Relaxed structures from a DFT study of an ordered monolayer of the alkene C20H40 (Si-H* + R-CH=CH2 → Si-CH2CH2R*, R = octadecyl) on Si(111), with one H on each top Si atom

They can include metastable forms, forms that only their symmetry keeps from distorting, and reference structures, such as a clean host or a free molecule. Many lattices were held, and may come from another functional. Learned potentials proposed many of the starting structures, and made any amorphous part.

A slab (40 C, 90 H and 30 Si atoms), relaxed in rev-vdW-DF2 with the first 15 atoms held:
160
Lattice="-7.6874 6.6574 0 -5.7655 -3.3287 0 0 0 54" pbc="T T F"
H -3.844 -2.219 1
H -9.609 1.11 1
H -5.766 1.11 1
H -1.922 1.11 1
H -7.687 4.438 1
Si -3.844 -2.219 2.496
Si -9.609 1.11 2.496
Si -5.766 1.11 2.496
Si -1.922 1.11 2.496
Si -7.687 4.438 2.496
Si -7.687 0 3.28
Si -3.844 0 3.28
Si 0 0 3.28
Si -9.609 3.329 3.28
Si -5.766 3.329 3.28
Si -7.693 0.002 5.641
Si -3.846 0.001 5.635
Si -13.45 3.329 5.637
Si -9.618 3.325 5.637
Si -5.764 3.327 5.637
Si -5.767 -1.107 6.429
Si -1.921 -1.11 6.414
Si -11.536 2.211 6.448
Si -7.689 2.228 6.424
Si -3.844 2.215 6.442
Si -5.762 -1.106 8.787
Si -11.543 2.195 8.816
Si -7.673 2.23 8.777
Si -3.85 2.193 8.807
Si -9.586 5.53 8.763
Si -9.584 1.1 9.544
Si -1.906 1.091 9.547
Si -11.517 4.438 9.527
Si -5.783 1.099 9.595
Si -7.702 4.427 9.638
H -3.813 -2.184 11.034
H -9.534 1.101 11.055
H -1.878 1.091 11.06
C -5.902 1.226 11.495
H -11.669 2.267 11.574
C -7.827 4.58 11.561
H -5.674 2.287 11.712
H -8.597 5.357 11.734
H -6.961 1.083 11.785
H -4.013 0.183 11.891
H -8.242 3.645 11.981
C -6.523 4.996 12.265
H -5.459 -0.687 12.412
C -5.007 0.321 12.357
H -5.912 4.105 12.501
H -3.871 2.692 12.939
H -10.793 3.776 13.083
H -13.23 3.292 13.343
C -12.469 2.507 13.534
H -2.757 1.562 13.714
C -4.821 0.911 13.762
C -3.763 2.018 13.812
C -11.159 3.183 13.945
H -5.792 1.312 14.111
H -10.383 2.416 14.134
H -8.39 1.148 14.325
H -2.261 -1.031 14.388
H -7.103 5.217 14.36
H -4.542 0.119 14.479
H -4.505 -1.933 15.052
C -3.832 2.852 15.091
H -4.795 3.399 15.113
C -8.444 0.513 15.234
C -11.278 4.109 15.156
H -7.487 -0.044 15.269
C -10.067 5.028 15.315
H -9.148 4.416 15.396
H -1.198 0.855 15.686
H -7.267 2.972 15.723
H -3.848 2.181 15.973
H -11.424 3.515 16.078
H -9.501 1.991 16.409
C -2.47 -0.685 16.514
H -3.408 -0.1 16.451
C -8.562 1.408 16.468
C -1.283 0.271 16.624
C -7.382 2.361 16.642
H -6.446 1.776 16.731
H -8.034 6.343 16.7
H -5.83 -0.582 17.001
H -6.177 4.808 17.097
H -2.552 -1.278 17.446
H -8.66 0.775 17.373
H -2.308 1.827 17.726
H -8.442 3.892 17.745
C -7.146 -2.099 17.81
C -7.519 3.29 17.848
C -5.946 -1.162 17.939
H -5.021 -1.762 18.038
C -6.322 4.222 18.027
H -5.401 3.619 18.147
H -4.703 1.303 18.337
H -10.86 3.345 18.456
H -1.487 0.646 18.746
H -7.656 2.685 18.766
H -6.971 0.413 19.015
C -6.054 -0.198 19.12
H -7.375 5.792 19.08
C -6.462 5.179 19.21
C -4.845 0.724 19.272
H -3.929 0.113 19.388
C -11.02 2.769 19.389
H -10.108 2.156 19.522
H -9.368 -0.139 19.691
H -9.785 5.232 19.813
H -6.187 -0.778 20.055
H -6.623 4.595 20.138
H -5.879 2.301 20.336
H -4.38 -2.303 20.425
C -4.965 1.687 20.452
C -3.755 2.606 20.621
C -11.158 3.737 20.563
H -2.842 1.992 20.743
C -9.947 4.651 20.743
H -9.037 4.035 20.873
H -8.298 1.753 21.068
H -1.033 0.467 21.183
H -5.113 1.106 21.384
H -11.327 3.162 21.495
H -10.569 0.843 21.686
H -3.307 -0.429 21.792
C -9.653 0.233 21.805
C -2.395 -1.044 21.923
C -8.45 1.156 21.989
C -1.187 -0.127 22.106
H -7.533 0.547 22.105
H -7.96 5.916 22.221
H -7.243 3.634 22.482
H -5.739 -0.983 22.572
H -4.039 2.975 22.733
H -10.245 5.032 22.851
H -9.509 2.702 23.069
H -2.24 1.423 23.186
C -8.592 2.094 23.187
C -1.321 0.816 23.301
C -7.394 3.019 23.391
C -5.89 -1.584 23.491
H -6.475 2.412 23.5
H -4.969 -2.187 23.611
H -11.931 2.159 23.919
H -4.66 0.885 23.977
H -8.748 1.492 24.103
H -1.468 0.22 24.222
H -8.458 4.542 24.495
H -6.959 -0.044 24.567
C -7.539 3.937 24.606
C -6.04 -0.646 24.69
C -6.335 4.856 24.807
C -4.837 0.277 24.879
H -5.415 4.271 24.973
H -3.918 -0.302 25.067
H -7.69 3.318 25.51
H -6.192 -1.251 25.604
H -4.98 0.968 25.726
H -6.47 5.525 25.672

A slab (40 C, 90 H and 30 Si atoms), relaxed in rev-vdW-DF2 with the first 15 atoms held:
160
Lattice="-7.6874 6.6574 0 -5.7655 -3.3287 0 0 0 54" pbc="T T F"
H -3.844 -2.219 1
H -9.609 1.11 1
H -5.766 1.11 1
H -1.922 1.11 1
H -7.687 4.438 1
Si -3.844 -2.219 2.496
Si -9.609 1.11 2.496
Si -5.766 1.11 2.496
Si -1.922 1.11 2.496
Si -7.687 4.438 2.496
Si -7.687 0 3.28
Si -3.844 0 3.28
Si 0 0 3.28
Si -9.609 3.329 3.28
Si -5.766 3.329 3.28
Si -7.701 0.001 5.643
Si -3.843 0.004 5.633
Si -9.616 3.324 5.637
Si -5.763 3.328 5.641
Si -7.685 6.651 5.633
Si -5.767 -1.109 6.4
Si -7.687 2.229 6.428
Si -9.608 5.544 6.416
Si -11.534 2.214 6.452
Si -3.851 2.212 6.461
Si -5.761 -1.105 8.742
Si -11.54 2.207 8.822
Si -7.671 2.23 8.783
Si -3.862 2.191 8.836
Si -9.584 5.529 8.767
Si -3.84 -2.201 9.529
Si -1.892 1.094 9.532
Si -9.582 1.107 9.551
Si -5.802 1.073 9.608
Si -7.693 4.432 9.644
H -3.863 -2.125 11.039
H -1.805 1.087 11.04
H -9.511 1.123 11.06
C -5.948 1.017 11.524
H -11.61 2.274 11.538
C -7.779 4.62 11.566
H -4.044 2.01 11.735
H -8.506 5.438 11.739
H -6.44 0.071 11.818
H -6.643 1.828 11.816
H -8.23 3.716 12.015
H -3.987 0.298 12.142
C -4.609 1.207 12.245
C -6.44 4.986 12.233
H -5.835 4.077 12.403
H -10.624 3.693 13.061
H -8.863 -0.348 13.43
H -13.084 3.261 13.379
C -12.329 2.464 13.532
C -4.725 1.612 13.718
H -5.556 2.338 13.822
C -11.005 3.125 13.933
H -10.242 2.35 14.147
C -3.437 2.274 14.214
H -5 0.745 14.349
H -2.63 1.52 14.308
H -6.948 5.159 14.354
H -9.637 5.492 14.446
H -7.956 1.247 14.883
H -4.29 -1.892 14.95
C -11.124 4.08 15.124
C -9.863 4.914 15.364
C -3.583 3.059 15.516
H -4.49 3.693 15.451
H -8.997 4.241 15.519
C -8.138 0.622 15.782
H -0.863 0.681 15.845
H -7.231 -0.003 15.899
H -11.376 3.512 16.04
H -6.928 3.048 16.262
H -3.177 -0.131 16.406
H -3.753 2.375 16.37
C -2.293 -0.783 16.55
C -1.052 0.087 16.761
H -9.207 2.15 16.876
H -7.852 6.093 16.885
C -8.291 1.539 16.993
H -5.512 -0.826 17.238
C -7.088 2.458 17.187
H -6.173 1.845 17.312
H -2.495 -1.362 17.473
H -5.851 4.905 17.627
H -2.054 1.67 17.849
H -8.449 0.932 17.906
C -6.924 -2.299 17.962
C -5.692 -1.415 18.159
H -8.136 4.03 18.244
H -4.797 -2.053 18.284
C -7.227 3.411 18.372
H -4.413 1.019 18.608
C -6.012 4.318 18.554
H -5.104 3.695 18.674
H -1.333 0.435 18.881
H -10.515 3.427 19.003
H -6.708 0.168 19.233
H -7.391 2.825 19.298
C -5.806 -0.463 19.351
C -4.583 0.436 19.535
H -7.042 5.896 19.619
H -3.68 -0.192 19.662
C -6.137 5.269 19.742
C -10.682 2.838 19.928
H -9.081 -0.447 19.982
H -9.779 2.21 20.049
H -5.971 -1.05 20.276
H -9.419 5.282 20.392
H -5.609 2.023 20.591
C -4.706 1.395 20.719
H -6.304 4.68 20.666
C -3.486 2.296 20.907
H -4.021 -2.241 20.996
H -2.582 1.67 21.035
C -10.805 3.787 21.118
C -9.584 4.684 21.311
H -7.992 1.421 21.377
H -8.68 4.055 21.424
H -4.876 0.812 21.646
H -0.639 0.474 21.803
H -10.975 3.196 22.04
H -4.519 3.877 21.965
C -9.381 -0.078 22.094
C -8.164 0.823 22.294
H -2.924 -0.409 22.396
H -7.259 0.196 22.417
C -2.019 -1.036 22.511
C -0.8 -0.137 22.714
H -6.923 3.287 22.81
H -7.581 5.894 22.818
H -3.789 2.663 23.017
H -5.317 -1.029 23.223
H -9.203 2.387 23.373
H -9.874 5.02 23.427
C -8.298 1.76 23.494
C -7.083 2.661 23.71
H -1.842 1.401 23.822
H -6.175 2.036 23.807
C -0.928 0.784 23.927
C -5.49 -1.628 24.139
H -4.577 -2.241 24.274
H -11.58 1.775 24.269
H -8.473 1.158 24.407
H -4.245 0.836 24.658
H -1.082 0.17 24.837
H -8.118 4.185 24.842
C -7.208 3.563 24.939
C -5.989 4.46 25.148
H -6.563 -0.076 25.189
C -5.654 -0.688 25.334
H -5.077 3.858 25.298
C -4.448 0.224 25.553
H -3.538 -0.364 25.759
H -7.364 2.933 25.835
H -6.108 5.115 26.025
H -5.836 -1.288 26.245
H -4.604 0.911 26.4

A slab (40 C, 90 H and 30 Si atoms), relaxed in rev-vdW-DF2 with the first 15 atoms held:
160
Lattice="-7.6874 6.6574 0 -5.7655 -3.3287 0 0 0 54" pbc="T T F"
H -3.844 -2.219 1
H -9.609 1.11 1
H -5.766 1.11 1
H -1.922 1.11 1
H -7.687 4.438 1
Si -3.844 -2.219 2.496
Si -9.609 1.11 2.496
Si -5.766 1.11 2.496
Si -1.922 1.11 2.496
Si -7.687 4.438 2.496
Si -7.687 0 3.28
Si -3.844 0 3.28
Si 0 0 3.28
Si -9.609 3.329 3.28
Si -5.766 3.329 3.28
Si -7.697 0.005 5.638
Si -3.839 0.005 5.642
Si -9.614 3.33 5.633
Si -5.766 3.327 5.636
Si -7.69 6.649 5.635
Si -5.767 -1.111 6.399
Si -11.528 2.215 6.428
Si -7.692 2.229 6.427
Si -9.608 5.541 6.445
Si -3.848 2.225 6.454
Si -5.778 -1.123 8.742
Si -11.531 2.19 8.783
Si -7.712 2.231 8.781
Si -3.861 2.234 8.826
Si -9.603 5.521 8.81
Si -3.87 -2.235 9.538
Si -5.799 1.088 9.522
Si -1.924 1.1 9.53
Si -9.6 1.126 9.63
Si -7.675 4.432 9.629
H -3.943 -2.22 11.049
H -5.87 1.019 11.027
H -1.848 1.122 11.036
C -7.555 4.564 11.55
C -9.553 1.212 11.557
H -6.824 5.375 11.732
H -1.681 -0.934 11.756
H -4.446 2.482 11.767
H -10.44 1.792 11.874
H -8.674 1.814 11.855
H -7.089 3.641 11.945
H -8.526 -0.587 12.212
C -3.77 3.187 12.281
H -9.545 4.06 12.296
C -8.849 4.916 12.3
H -4.591 0.611 12.893
H -6.034 1.246 13.693
C -4.187 3.293 13.748
C -8.596 5.394 13.74
H -7.711 6.06 13.734
H -5.213 3.711 13.789
C -5.009 0.862 13.884
H -5.393 -1.257 14.045
H -1.76 -0.635 14.067
H -9.3 0.698 14.255
H -10.143 3.065 14.271
H -7.671 3.53 14.398
C -4.155 1.965 14.517
H -3.108 1.605 14.586
C -5.091 -0.425 14.71
C -8.402 4.276 14.771
H -4.078 -0.683 15.074
C -9.708 3.576 15.152
H -10.449 4.343 15.449
H -7.071 -0.126 15.528
H -4.487 2.147 15.556
H -7.953 4.704 15.686
H -5.516 4.726 15.738
H -6.238 -2.541 15.81
C -6.061 -0.398 15.897
H -8.795 1.817 16.039
C -9.56 2.576 16.297
C -6.125 -1.762 16.59
H -5.775 0.388 16.623
C -10.874 1.879 16.646
H -11.624 2.64 16.941
H -5.153 -1.97 17.081
H -2.447 1.707 17.139
H -6.579 2.872 17.088
H -1.725 -0.713 17.199
H -9.169 3.099 17.19
H -4.178 3.45 17.501
C -7.257 -1.934 17.604
C -4.982 4.169 17.757
C -6.28 3.406 18.011
C -1.622 -0.053 18.084
H -7.095 4.13 18.215
H -7.101 -1.262 18.47
H -3.738 0.022 18.525
H -7.793 1.107 18.532
H -10.717 4.261 18.536
H -0.682 -0.363 18.583
H -10.419 1.335 18.69
C -2.801 -0.302 19.023
H -5.387 1.679 18.966
C -6.191 2.415 19.17
C -7.5 1.674 19.436
C -10.624 4.891 19.442
H -8.31 2.413 19.602
H -5.058 -1.7 19.861
H -2.701 0.333 19.925
H -12.062 2.534 19.858
H -9.691 4.565 19.944
H -3.259 2.735 20.021
H -5.881 2.952 20.086
C -4.127 -2.033 20.363
H -6.616 -0.007 20.474
C -7.426 0.731 20.635
C -11.959 3.157 20.768
C -8.734 -0.008 20.913
H -9.548 0.729 21.065
H -0.625 -0.093 21.194
H -7.648 4.136 21.211
H -4.035 -1.41 21.275
H -11.026 2.819 21.263
H -4.462 1.038 21.531
H -7.131 1.305 21.534
C -7.381 6.229 21.694
H -2.071 1.666 21.979
C -2.89 2.398 22.129
C -7.533 4.767 22.114
C -4.189 1.647 22.413
H -5.016 2.374 22.539
H -9.649 4.863 22.55
H -8.977 2.428 22.603
H -13.046 3.532 22.599
H -6.6 4.428 22.606
H -5.681 -0.591 23.008
H -8.367 -0.339 23.018
C -8.717 4.531 23.051
H -3.276 0.029 23.518
C -8.877 3.076 23.495
C -4.11 0.747 23.646
C -5.398 -0.027 23.917
H -10.997 3.177 23.885
H -8.609 5.174 23.946
H -10.365 0.732 24.021
H -7.953 2.745 24.01
H -6.227 0.686 24.098
H -6.848 -2.302 24.365
C -10.079 2.859 24.415
H -3.85 1.356 24.533
H -4.443 -1.689 24.909
C -10.236 1.411 24.879
C -5.289 -1 25.091
C -6.561 -1.818 25.316
H -9.989 3.525 25.294
H -9.346 1.074 25.437
H -5.346 4.617 25.538
H -7.395 -1.137 25.568
H -5.035 -0.444 26.015
H -7.534 6.391 26.149
C -0.649 0.447 26.403
H -1.58 -0.128 26.535
H -6.158 -2.428 27.374
